Relaxed structures: Fm-3m Pb(100) on Pnma Sb2S3(100)

10 cells of Pb(100) on 3 of Sb2S3(100), with [021] along [001]; the film is strained by +3.8% and +1.1% in the plane and −4.3% along its normal. The learned potential PET-MAD placed the film on the substrate, for up to three pairs of terminations. DFT then relaxed up to 6 Å on each side of the interface, with the rest of the substrate held and the rest of the film rigid, and the same atoms of each slab alone.

The strained slab of Fm-3m Pb(100) alone (Pb50), relaxed in r2SCAN+rVV10:
50
Lattice="0 11.2201 0 -11.5166 0 0 0 0 23.04" pbc="T T F"
Pb -0.287 0.543 6.8
Pb -8.316 1.683 6.793
Pb -4.865 2.793 6.802
Pb -1.424 3.899 6.801
Pb -9.478 5.014 6.8
Pb -6.024 6.14 6.791
Pb -2.564 7.279 6.795
Pb -10.632 8.398 6.803
Pb -7.171 9.522 6.806
Pb -3.749 10.642 6.804
Pb -6.034 0.552 9.075
Pb -2.582 1.662 9.073
Pb -10.637 2.779 9.071
Pb -7.18 3.913 9.074
Pb -3.727 5.032 9.072
Pb -0.266 6.144 9.073
Pb -8.332 7.273 9.068
Pb -4.882 8.397 9.074
Pb -1.428 9.527 9.076
Pb -9.486 10.652 9.066
Pb -0.27 0.542 11.521
Pb -8.331 1.664 11.521
Pb -4.876 2.786 11.521
Pb -1.421 3.908 11.521
Pb -9.483 5.03 11.521
Pb -6.028 6.152 11.521
Pb -2.573 7.274 11.521
Pb -10.634 8.396 11.521
Pb -7.179 9.518 11.521
Pb -3.724 10.64 11.521
Pb -6.029 0.539 13.995
Pb -2.574 1.661 13.995
Pb -10.636 2.783 13.995
Pb -7.181 3.905 13.995
Pb -3.726 5.027 13.995
Pb -0.271 6.149 13.995
Pb -8.333 7.272 13.995
Pb -4.878 8.393 13.995
Pb -1.423 9.515 13.995
Pb -9.484 10.637 13.995
Pb -0.268 0.541 16.249
Pb -8.329 1.663 16.249
Pb -4.875 2.785 16.249
Pb -1.42 3.907 16.249
Pb -9.481 5.029 16.249
Pb -6.026 6.151 16.249
Pb -2.571 7.273 16.249
Pb -10.633 8.395 16.249
Pb -7.178 9.517 16.249
Pb -3.723 10.639 16.249
